Relaxed surfaces of Pt4Ge3Te3As2 (R3)

Miller indices refer to the conventional cell with roughly a = 8.7 Å, c = 10.9 Å. A slab's termination, or an adsorbate's site, needn't be the most stable one. Unless it was free, the lattice is the bulk crystal's, which may come from another functional.

A (10-11) slab (4 As, 6 Ge, 8 Pt and 6 Te atoms), relaxed in r2SCAN+rVV10 with the first 12 atoms held:
24
Lattice="6.2067 0 0 -0.0591 6.2064 0 0 0 25.0764" pbc="T T F"
Ge 2.337 0.729 10.198
Te 5.44 2.34 10.217
Pt 0.031 6.117 10.9
Pt 2.972 3.028 10.978
Ge 0.747 3.877 11.725
Te 3.8 5.442 11.74
Te 0.742 0.774 13.336
As 3.756 2.428 13.394
Pt 6.158 3.234 14.017
Pt 3.148 0.02 14.194
As 2.299 3.87 14.823
Ge 5.382 5.452 14.859
Te 1.051 0.73 6.996
As 4.131 2.263 7.397
Pt 0.196 3.11 7.975
Pt 3.308 6.186 8.098
As 2.525 3.807 8.558
Ge 5.63 5.408 8.574
Ge 2.428 0.732 16.49
Te 5.515 2.371 16.551
Pt 3.083 3.097 17.018
Pt 0.075 6.139 17.043
Ge 1.006 4.042 17.709
Te 3.942 5.444 18.118

A (01-12) slab (6 As, 9 Ge, 12 Pt and 9 Te atoms), relaxed in r2SCAN+rVV10 with the first 18 atoms held:
36
Lattice="6.2067 0 0 0 8.7357 0 0 0 28.4652" pbc="T T F"
Ge 0.688 6.574 11.394
As 3.696 4.368 11.539
Pt 6.179 0 12.405
Ge 2.219 1.074 12.492
Te 3.741 7.664 12.517
Pt 6.099 4.492 12.55
As 2.24 4.368 13.569
Te 5.322 2.195 13.651
Pt 2.854 2.139 14.675
Ge 5.323 5.456 14.719
Te 0.624 7.613 14.733
Pt 3.03 6.472 14.801
Ge 0.629 2.206 15.803
As 3.637 0 15.948
Pt 6.12 4.368 16.814
Te 3.682 3.296 16.926
Ge 2.16 5.442 16.902
Pt 6.04 0.125 16.96
As 3.921 1.148 8.055
Pt 6.091 0.177 8.534
Te 5.363 6.479 9.067
As 2.258 8.612 9.215
Te 0.699 3.434 10.093
Pt 3.072 2.129 10.421
Pt 2.99 6.5 10.372
Ge 5.379 1.334 10.507
As 2.1 8.686 17.894
Te 5.28 6.519 18.116
Pt 2.779 6.629 18.998
Ge 5.256 1.154 19.114
Pt 2.937 1.993 19.065
Te 0.629 3.35 19.267
Ge 0.69 6.343 20.229
Ge 2.037 0.491 20.716
Pt 5.985 8.48 20.975
Te 3.676 7.324 21.495

A (2-1-13) slab (8 As, 12 Ge, 16 Pt and 12 Te atoms), relaxed in r2SCAN+rVV10 with the first 18 atoms held:
48
Lattice="6.2067 0 0 0.0591 13.8255 0 0 0 25.257" pbc="T T F"
Pt 3.118 0.135 10.892
Pt 0.108 6.84 10.914
Te 0.885 9.369 11.224
Te 5.583 12.859 11.191
As 3.966 7.283 11.84
Te 2.466 3.824 11.894
Pt 0.028 2.772 12.13
Pt 3.352 9.749 12.177
Ge 3.988 1.782 12.555
As 2.569 12.182 12.702
Ge 0.884 6.619 13.277
Ge 5.578 10.045 13.268
Pt 3.177 5.681 13.678
Pt 0.167 12.386 13.7
Te 0.885 1.089 14.01
Te 5.583 4.579 13.977
As 4.025 12.829 14.626
Te 2.525 9.37 14.68
As 2.183 0.787 7.361
Ge 5.458 12.844 7.82
Te 0.823 3.861 8.174
Te 5.549 7.15 8.212
Ge 1.042 9.157 8.226
Pt 6.185 1.27 8.264
Pt 3.217 8.236 8.485
Te 2.605 12.335 8.818
As 3.806 1.776 9.008
Pt 0.136 11.129 9.316
Pt 3.194 4.158 9.468
Ge 4.087 10.079 9.747
As 2.457 6.481 10.011
Ge 5.536 4.46 10.362
Ge 0.84 1.084 10.549
Pt 0.087 8.329 14.941
Pt 3.35 1.49 14.993
Ge 4.086 7.332 15.198
As 2.599 3.95 15.547
Ge 5.55 1.94 15.984
Ge 0.91 12.034 16.084
Pt 3.258 11.252 16.328
Pt 0.209 4.195 16.39
Te 5.556 10.005 16.973
Te 0.818 6.703 17.147
Pt 0.154 0.141 17.433
As 4.188 4.571 17.407
Pt 3.516 6.833 17.422
Ge 4.192 13.135 17.504
Te 2.483 1.331 17.683

A (21-31) slab (8 As, 12 Ge, 16 Pt and 12 Te atoms), relaxed in r2SCAN+rVV10 with the first 20 atoms held:
48
Lattice="6.2067 0 0 0.1772 13.9302 0 0 0 24.6677" pbc="T T F"
Pt 3.177 11.239 10.215
Pt 6.256 4.166 10.394
As 3.907 5.173 10.595
Te 2.466 8.696 10.63
Te 0.767 0.375 11.322
Te 5.583 10.817 11.276
Pt 3.234 1.365 11.59
Pt 6.235 8.254 11.613
Ge 5.46 2.416 12.008
Ge 0.825 5.923 11.989
Ge 3.988 8 12.66
As 2.569 11.619 12.724
Pt 3.118 5.682 12.98
Pt 0.167 12.54 13.159
Te 2.407 3.14 13.395
As 4.025 13.547 13.36
Te 5.524 5.26 14.041
Te 0.885 8.749 14.088
Pt 6.176 2.698 14.378
Pt 3.352 9.739 14.355
Ge 3.334 5.049 7.278
As 2.376 8.87 7.393
Te 2.311 0.215 7.568
Pt 2.951 2.778 7.836
Pt 6.326 9.733 7.878
As 4.03 10.602 7.958
Te 5.609 2.48 8.199
Te 0.719 5.815 8.335
Pt 3.233 6.906 8.853
Pt 6.335 13.882 8.881
Ge 0.938 11.6 9.248
Ge 5.5 7.902 9.255
Ge 4.008 13.607 9.745
As 2.439 3.257 10.107
Ge 5.564 10.819 14.698
Ge 0.687 0.29 14.877
Ge 3.962 2.23 15.359
As 2.493 6.165 15.552
Pt 3.22 13.886 15.635
Pt 0.11 7.025 15.894
As 3.975 8.094 16.119
Te 2.614 11.381 16.539
Pt 3.183 4.151 16.701
Ge 5.393 5.013 16.935
Te 0.882 2.986 17.025
Pt 6.217 11.12 16.981
Te 5.49 13.641 17.051
Ge 6.093 8.808 17.543
